Relaxed point defects in NbV3O10 (Pmn21)

Each is one defect in a periodic cell, named by the atoms that it adds and removes. Nearby atoms may have rearranged, and its site needn't be the most stable one. Unless it was free, the lattice is the bulk crystal's, which may come from another functional.

One interstitial Cu atom (CuNb4O40V12, net moment 1 μB), relaxed in r2SCAN with the lattice free:
57
Lattice="-6.6036 -7.5827 -0.0236 -6.6775 0.0398 -7.6417 6.6779 -0.092 -7.6412" pbc="T T T"
O -6.574 -6.55 -13.896
O -4.7 -4.623 -13.454
Nb 0.032 -0.665 -13.475
O -1.913 -1.045 -13.357
V -3.359 -4.768 -12.456
O -3.535 -6.213 -11.526
O -6.522 -5.224 -11.534
O 0.06 -0.346 -11.478
O -3.339 -3.52 -11.362
V -6.582 -6.549 -10.519
O -3.343 -1.07 -10.054
O 3.36 -1.082 -10.122
Nb -3.242 -6.982 -9.736
Nb -9.969 -6.94 -9.703
O -1.361 -6.516 -9.732
O -8.047 -6.516 -9.644
O -1.408 -3.007 -9.602
O 1.503 -2.951 -9.575
O -5.311 -2.841 -9.559
V -3.331 -3.13 -9.461
O -5.25 -6.575 -9.359
O -3.517 -4.693 -8.89
V 0.009 -2.943 -8.679
V -6.707 -2.777 -8.654
O 3.41 -2.429 -7.77
O -3.288 -7.27 -7.723
O -9.958 -7.184 -7.736
Cu -4.94 -5.588 -7.669
O -3.271 -2.306 -7.68
O -0.021 -1.506 -7.71
O -6.697 -1.365 -7.67
O 0.008 -4.212 -7.586
O -6.623 -4.143 -7.55
V 3.385 -1.123 -6.726
V -3.312 -0.968 -6.686
O -6.347 -6.603 -6.482
O -4.66 -4.689 -5.979
Nb 0.055 -0.72 -5.913
O 1.979 -1.149 -5.76
O -8.473 -4.755 -5.674
O -1.855 -4.802 -5.685
V 0.056 -4.487 -5.698
V -6.738 -4.399 -5.689
O -4.725 -0.987 -5.715
O -1.89 -0.88 -5.719
O -0.01 -2.92 -5.294
O -6.669 -2.87 -5.234
V -3.314 -4.767 -4.87
O -6.398 -5.205 -4.022
O -3.409 -6.184 -3.897
O 0.051 -0.33 -3.927
O -3.345 -3.445 -3.775
V -6.558 -6.538 -2.974
O -5.258 -6.622 -1.897
V -3.352 -3.153 -1.947
O -1.459 -2.886 -1.95
O -3.334 -4.688 -1.481
